Relaxed surfaces of Ca3Mn2C5N10 (C2/m)

Miller indices refer to the conventional cell with roughly a = 30.5 Å, b = 3.5 Å, c = 5.2 Å, beta = 112.9°. A slab's termination, or an adsorbate's site, needn't be the most stable one. Unless it was free, the lattice is the bulk crystal's, which may come from another functional.

A (51-1) slab (40 C, 24 Ca, 16 Mn and 80 N atoms), relaxed in r2SCAN+rVV10:
160
Lattice="12.6331 0 0 2.9357 14.5955 0 0 0 24.5209" pbc="T T F"
N 2.381 5.695 7.619
N 8.695 5.69 7.618
N 4.322 2.496 7.689
N 10.637 2.498 7.689
N 4.793 11.391 7.742
N 11.112 11.385 7.744
N 6.573 8.789 7.899
N 12.889 8.786 7.903
N 9.023 14.517 7.926
N 15.34 14.518 7.931
Ca 2.149 3.343 8.016
C 5.23 3.252 7.988
Ca 8.463 3.341 8.016
C 11.547 3.251 7.988
C 3.273 6.441 7.977
Ca 6.468 6.427 8.004
C 9.588 6.436 7.975
Ca 12.785 6.425 8.005
C 5.7 12.145 8.045
C 12.016 12.143 8.045
Ca 2.596 12.168 8.076
Ca 8.915 12.167 8.076
C 0.817 0.46 8.241
C 7.133 0.458 8.239
C 7.617 9.306 8.249
Mn 4.034 0.477 8.323
Mn 10.35 0.478 8.323
N 6.145 4.025 8.301
N 12.464 4.022 8.301
Mn 10.844 9.349 8.335
C 13.933 9.305 8.25
Mn 4.528 9.353 8.335
N 4.191 7.183 8.353
N 10.508 7.176 8.352
N 6.627 12.9 8.367
N 12.941 12.902 8.366
N 1.877 1.009 8.577
N 8.192 1.006 8.58
N 2.356 9.838 8.623
N 8.674 9.836 8.623
N 2.31 3.4 10.396
N 8.626 3.401 10.396
N 6.683 6.481 10.395
N 13 6.478 10.396
N 4.139 0.696 10.499
N 10.454 0.697 10.499
N 4.623 9.534 10.51
N 10.939 9.532 10.511
N 2.793 12.225 10.468
N 9.11 12.224 10.468
Mn 1.985 1.243 10.847
Mn 8.301 1.243 10.848
Ca 6.372 4.112 10.79
Ca 12.689 4.11 10.79
Ca 4.381 7.157 10.81
Ca 10.697 7.155 10.81
Ca 6.84 12.915 10.838
Ca 13.156 12.915 10.838
C 5.157 1.234 10.929
C 11.474 1.234 10.928
C 3.207 4.101 10.851
C 9.523 4.102 10.851
C 7.568 7.196 10.855
C 13.884 7.193 10.856
Mn 2.473 10.073 10.896
Mn 8.79 10.073 10.896
C 3.693 12.954 10.875
C 10.009 12.953 10.875
C 5.641 10.056 10.961
C 11.957 10.055 10.961
N 4.105 4.804 11.297
N 10.422 4.804 11.297
N 2.14 7.901 11.315
N 8.457 7.903 11.315
N 4.597 13.677 11.276
N 10.913 13.676 11.278
N 6.172 1.774 11.354
N 12.49 1.772 11.352
N 6.655 10.581 11.405
N 12.971 10.582 11.404
N 2.191 1.546 13.116
N 8.508 1.546 13.117
N 6.706 4.226 13.206
N 13.022 4.225 13.206
N 4.741 7.324 13.224
N 11.057 7.324 13.224
N 2.674 10.354 13.167
N 8.99 10.356 13.169
N 7.184 13.047 13.244
N 13.501 13.047 13.243
C 3.205 2.072 13.56
Mn 6.373 2.055 13.625
C 9.522 2.073 13.559
Mn 12.689 2.055 13.625
C 3.689 10.893 13.592
C 10.006 10.894 13.593
C 8.089 13.77 13.646
C 14.406 13.77 13.646
C 1.278 4.932 13.666
C 7.595 4.934 13.665
Ca 4.466 4.971 13.711
Ca 10.782 4.972 13.711
Ca 2.474 8.016 13.731
C 5.639 8.026 13.67
Ca 8.79 8.018 13.731
C 11.956 8.026 13.67
Mn 6.861 10.884 13.674
Mn 13.178 10.884 13.673
Ca 4.942 13.809 13.683
Ca 11.259 13.808 13.683
N 4.223 2.594 14.011
N 10.54 2.596 14.01
N 4.707 11.432 14.022
N 11.025 11.431 14.022
N 2.163 5.647 14.126
N 8.479 5.65 14.125
N 6.536 8.728 14.125
N 12.853 8.726 14.125
N 8.989 14.498 14.053
N 15.305 14.499 14.053
N 6.49 2.29 15.898
N 12.805 2.291 15.898
N 6.969 11.119 15.943
N 13.287 11.122 15.941
Mn 4.318 2.775 16.186
Mn 10.636 2.779 16.186
N 4.655 4.945 16.167
N 10.972 4.952 16.169
N 2.701 8.103 16.22
N 9.015 8.106 16.219
Mn 11.129 11.649 16.198
Mn 4.812 11.65 16.198
N 5.155 13.823 16.154
N 11.474 13.822 16.155
C 1.229 2.822 16.272
C 7.546 2.822 16.271
C 8.029 11.668 16.28
C 14.346 11.67 16.282
Ca 9.186 14.555 16.445
Ca 15.5 14.557 16.445
Ca 2.378 5.701 16.516
C 5.573 5.686 16.544
Ca 8.694 5.703 16.516
C 11.891 5.692 16.546
Ca 6.697 8.784 16.505
Ca 13.016 8.787 16.505
C 3.616 8.876 16.533
C 9.932 8.876 16.532
C 6.082 14.578 16.476
C 12.398 14.58 16.476
N 2.273 3.339 16.622
N 8.59 3.342 16.618
N 2.759 12.206 16.594
N 9.075 12.205 16.59
N 4.053 0.737 16.778
N 10.367 0.743 16.777
N 4.524 9.632 16.832
N 10.842 9.63 16.832
N 6.466 6.433 16.902
N 12.784 6.438 16.903

A (100) slab (10 C, 6 Ca, 4 Mn and 20 N atoms), relaxed in r2SCAN+rVV10 with the first 8 atoms held:
40
Lattice="3.5277 0 0 0 10.4794 0 0 0 27.2002" pbc="T T F"
N 0 3.939 13.007
N 0 9.179 13.007
Ca 1.764 2.42 13.595
C 0 5.021 13.585
Ca 1.764 7.66 13.595
C 0 10.26 13.585
N 0 0.858 14.169
N 0 6.097 14.169
N 0 1.021 7.627
N 0 6.261 7.626
C 0 2.131 8.119
C 0 7.371 8.119
Ca 1.764 4.802 8.157
Ca 1.764 10.042 8.157
N 0 3.266 8.612
N 0 8.506 8.612
N 1.764 5.009 10.517
N 1.764 10.248 10.517
Mn 0 3.57 10.822
Mn 0 8.81 10.822
C 1.764 0.953 10.852
C 1.764 6.193 10.852
N 1.764 2.136 11.186
N 1.764 7.376 11.186
N 1.764 2.838 15.994
N 1.764 8.077 15.994
C 1.764 3.938 16.525
C 1.764 9.177 16.525
Ca 0 1.316 16.605
Ca 0 6.555 16.605
N 1.764 5.036 17.066
N 1.764 10.276 17.066
N 0 1.418 19.112
N 0 6.658 19.112
Mn 1.764 5.169 19.222
Mn 1.764 10.408 19.222
C 0 2.641 19.333
C 0 7.88 19.333
N 0 3.853 19.511
N 0 9.092 19.511

A (100) slab (10 C, 6 Ca, 4 Mn and 20 N atoms), relaxed in r2SCAN+rVV10:
40
Lattice="3.5277 0 0 0 10.4794 0 0 0 27.1907" pbc="T T F"
N 0 3.349 7.644
N 0 8.589 7.644
C 0 4.461 8.133
C 0 9.701 8.133
Ca 1.764 1.891 8.171
Ca 1.764 7.131 8.171
N 0 0.357 8.624
N 0 5.597 8.624
N 1.764 2.093 10.532
N 1.764 7.333 10.532
Mn 0 0.658 10.836
Mn 0 5.897 10.836
C 1.764 3.28 10.857
C 1.764 8.52 10.857
N 1.764 4.466 11.182
N 1.764 9.706 11.182
N 0 1.019 13.03
N 0 6.259 13.03
C 0 2.107 13.595
Ca 1.764 4.727 13.595
C 0 7.346 13.595
Ca 1.764 9.966 13.595
N 0 3.195 14.16
N 0 8.434 14.16
N 1.764 4.987 16.009
N 1.764 10.227 16.009
C 1.764 0.933 16.333
C 1.764 6.173 16.333
Mn 0 3.556 16.355
Mn 0 8.796 16.355
N 1.764 2.12 16.658
N 1.764 7.36 16.658
N 0 3.856 18.567
N 0 9.096 18.567
Ca 1.764 2.322 19.02
Ca 1.764 7.562 19.02
C 0 4.992 19.058
C 0 10.232 19.058
N 0 0.864 19.547
N 0 6.104 19.547

A (100) slab (10 C, 6 Ca, 4 Mn and 20 N atoms), relaxed in r2SCAN+rVV10 with the first 10 atoms held:
40
Lattice="3.5277 0 0 0 10.4794 0 0 0 27.2148" pbc="T T F"
N 0 4.495 13.022
N 0 9.734 13.022
C 0 0.432 13.378
Mn 1.764 3.051 13.372
C 0 5.672 13.378
Mn 1.764 8.291 13.372
N 0 1.61 13.734
N 0 6.849 13.734
N 1.764 3.426 15.546
N 1.764 8.666 15.546
N 0 1.659 7.705
N 0 6.899 7.705
C 0 2.873 7.873
C 0 8.113 7.873
Mn 1.764 0.343 7.991
Mn 1.764 5.583 7.991
N 0 4.097 8.086
N 0 9.336 8.086
N 1.764 0.471 10.151
N 1.764 5.71 10.151
Ca 0 4.174 10.595
Ca 0 9.414 10.595
C 1.764 1.571 10.686
C 1.764 6.811 10.686
N 1.764 2.677 11.207
N 1.764 7.917 11.207
C 1.764 4.515 16.107
C 1.764 9.754 16.107
Ca 0 1.923 16.151
Ca 0 7.162 16.151
N 1.764 0.359 16.676
N 1.764 5.599 16.676
N 0 2.246 18.603
N 0 7.486 18.603
Ca 1.764 0.681 19.05
C 0 3.375 19.11
Ca 1.764 5.921 19.05
C 0 8.615 19.11
N 0 4.483 19.61
N 0 9.723 19.61

A (51-1) slab (60 C, 36 Ca, 24 Mn and 120 N atoms), relaxed in r2SCAN+rVV10 with the first 80 atoms held:
240
Lattice="12.6331 0 0 2.9357 14.5955 0 0 0 30.1374" pbc="T T F"
N 2.203 1.525 13.141
N 8.52 1.525 13.141
N 2.719 10.373 13.127
N 9.036 10.373 13.127
N 4.754 7.306 13.236
N 11.07 7.306 13.236
N 7.166 13.053 13.245
N 13.482 13.053 13.245
N 6.649 4.191 13.263
N 12.965 4.191 13.263
Ca 2.473 8.023 13.642
C 5.647 8.036 13.649
Ca 8.789 8.023 13.642
C 11.964 8.036 13.649
Mn 6.337 2.046 13.673
Mn 12.654 2.046 13.673
C 3.18 2.051 13.671
C 9.496 2.051 13.671
C 1.229 4.915 13.68
Ca 4.403 4.928 13.687
C 7.546 4.915 13.68
Ca 10.72 4.928 13.687
C 3.696 10.899 13.658
Mn 6.855 10.905 13.657
C 10.013 10.899 13.658
Mn 13.172 10.905 13.657
Ca 4.906 13.773 13.665
C 8.064 13.773 13.665
Ca 11.222 13.773 13.665
C 14.381 13.773 13.665
N 2.122 5.644 14.093
N 8.439 5.644 14.093
N 6.544 8.76 14.067
N 12.86 8.76 14.067
N 8.962 14.493 14.084
N 15.279 14.493 14.084
N 4.157 2.578 14.203
N 10.473 2.578 14.203
N 4.673 11.425 14.189
N 10.989 11.425 14.189
N 6.55 2.348 15.949
N 12.866 2.348 15.949
N 7.066 11.195 15.935
N 13.382 11.195 15.935
N 2.784 8.129 16.045
N 9.1 8.129 16.045
N 4.678 5.013 16.071
N 10.995 5.013 16.071
N 5.196 13.875 16.054
N 11.512 13.875 16.054
Ca 0 0 16.473
C 3.158 0 16.473
Ca 6.317 0 16.473
C 9.475 0 16.473
C 1.21 2.874 16.48
Mn 4.367 2.868 16.481
C 7.526 2.874 16.48
Mn 10.684 2.868 16.481
C 5.575 5.737 16.488
C 11.892 5.737 16.488
Ca 2.433 5.75 16.496
Ca 8.75 5.75 16.496
Ca 6.819 8.845 16.45
Ca 13.136 8.845 16.45
C 3.677 8.858 16.458
C 9.993 8.858 16.458
Mn 4.885 11.727 16.465
C 8.043 11.721 16.466
Mn 11.202 11.727 16.465
C 14.359 11.721 16.466
N 4.057 0.72 16.892
N 10.373 0.72 16.892
N 6.468 6.466 16.901
N 12.785 6.466 16.901
N 4.574 9.582 16.875
N 10.89 9.582 16.875
N 2.187 3.4 17.011
N 8.503 3.4 17.011
N 2.702 12.248 16.997
N 9.019 12.248 16.997
N 2.39 5.683 7.631
N 8.706 5.683 7.631
N 4.315 2.501 7.702
N 10.632 2.501 7.702
N 4.796 11.392 7.728
N 11.113 11.392 7.728
N 6.581 8.782 7.906
N 12.898 8.782 7.906
N 9.019 14.528 7.944
N 15.335 14.527 7.944
Ca 2.142 3.336 8.035
C 5.227 3.251 8.004
Ca 8.458 3.336 8.035
C 11.543 3.251 8.004
C 3.284 6.432 7.98
Ca 6.477 6.417 8.006
C 9.6 6.432 7.98
Ca 12.793 6.417 8.006
C 5.7 12.149 8.035
C 12.016 12.149 8.035
Ca 2.594 12.175 8.056
Ca 8.911 12.175 8.056
C 7.627 9.307 8.243
C 13.943 9.307 8.242
C 0.814 0.463 8.263
Mn 4.028 0.485 8.338
C 7.13 0.464 8.263
Mn 10.345 0.484 8.338
N 6.146 4.018 8.321
N 12.463 4.017 8.321
N 4.204 7.176 8.347
N 10.52 7.176 8.348
Mn 4.534 9.352 8.326
Mn 10.851 9.351 8.326
N 6.624 12.907 8.361
N 12.941 12.906 8.361
N 1.873 1.007 8.608
N 8.189 1.007 8.608
N 2.366 9.845 8.605
N 8.683 9.845 8.605
N 2.294 3.392 10.419
N 8.611 3.392 10.419
N 6.696 6.461 10.398
N 13.013 6.46 10.398
N 2.786 12.229 10.444
N 9.103 12.229 10.444
N 4.133 0.702 10.51
N 10.45 0.702 10.51
N 4.64 9.534 10.496
N 10.957 9.534 10.496
Ca 6.369 4.101 10.817
Ca 12.685 4.101 10.817
Ca 4.408 7.158 10.805
C 7.584 7.191 10.825
Ca 10.725 7.157 10.805
C 13.901 7.191 10.824
Ca 6.841 12.924 10.832
Ca 13.158 12.924 10.832
Mn 1.983 1.246 10.898
Mn 8.3 1.245 10.898
C 3.198 4.097 10.852
C 9.514 4.097 10.852
Mn 2.492 10.091 10.891
Mn 8.808 10.091 10.891
C 3.686 12.952 10.858
C 10.003 12.952 10.858
C 5.144 1.235 10.965
C 11.46 1.235 10.966
C 5.646 10.065 10.96
C 11.963 10.065 10.96
N 4.103 4.803 11.277
N 10.42 4.802 11.277
N 2.161 7.913 11.251
N 8.477 7.913 11.252
N 4.592 13.667 11.27
N 10.908 13.667 11.27
N 6.15 1.769 11.416
N 12.467 1.77 11.416
N 6.649 10.6 11.418
N 12.966 10.6 11.418
N 4.573 3.173 18.719
N 10.89 3.173 18.719
N 5.072 12.003 18.721
N 11.388 12.004 18.721
N 0.314 0.106 18.867
N 6.631 0.106 18.867
N 2.745 5.86 18.886
N 9.062 5.86 18.886
N 7.119 8.97 18.86
N 13.436 8.97 18.86
Mn 2.414 3.682 19.246
C 5.576 3.708 19.177
Mn 8.731 3.682 19.246
C 11.893 3.708 19.177
Mn 2.923 12.527 19.24
C 6.079 12.538 19.172
Mn 9.239 12.528 19.24
C 12.395 12.538 19.172
C 1.22 0.821 19.279
Ca 4.381 0.849 19.306
C 7.536 0.821 19.279
Ca 10.698 0.849 19.306
C 3.638 6.582 19.313
Ca 6.814 6.615 19.333
C 9.955 6.582 19.313
Ca 13.131 6.615 19.333
Ca 4.854 9.672 19.32
C 8.025 9.676 19.286
Ca 11.17 9.672 19.32
C 14.341 9.676 19.286
N 6.582 4.239 19.642
N 12.899 4.239 19.642
N 7.089 13.07 19.627
N 13.406 13.07 19.627
N 2.119 1.544 19.694
N 8.436 1.543 19.694
N 4.526 7.313 19.739
N 10.843 7.312 19.739
N 2.612 10.381 19.718
N 8.928 10.381 19.719
N 2.54 3.928 21.533
N 8.856 3.928 21.532
N 3.033 12.766 21.529
N 9.35 12.766 21.529
N 4.598 0.867 21.776
N 10.915 0.866 21.776
Mn 6.688 4.422 21.812
Mn 13.005 4.421 21.812
N 7.019 6.597 21.79
N 13.335 6.597 21.79
N 5.076 9.756 21.817
N 11.393 9.755 21.817
Mn 7.194 13.289 21.799
Mn 13.511 13.288 21.799
C 3.596 4.466 21.895
C 9.912 4.466 21.895
C 4.092 13.309 21.875
C 10.409 13.309 21.875
Ca 2.311 1.598 22.081
C 5.523 1.624 22.102
Ca 8.628 1.598 22.081
C 11.839 1.624 22.102
Ca 4.745 7.356 22.131
Ca 11.062 7.356 22.131
Ca 2.764 10.437 22.102
Ca 9.08 10.437 22.102
C 5.996 10.522 22.134
C 12.312 10.522 22.133
N 4.641 4.991 22.232
N 10.958 4.991 22.232
C 1.622 7.341 22.158
C 7.939 7.341 22.158
N 5.139 13.841 22.194
N 11.456 13.841 22.194
N 6.426 2.381 22.409
N 12.743 2.381 22.409
N 6.907 11.272 22.436
N 13.224 11.272 22.435
N 2.516 8.089 22.506
N 8.833 8.09 22.507
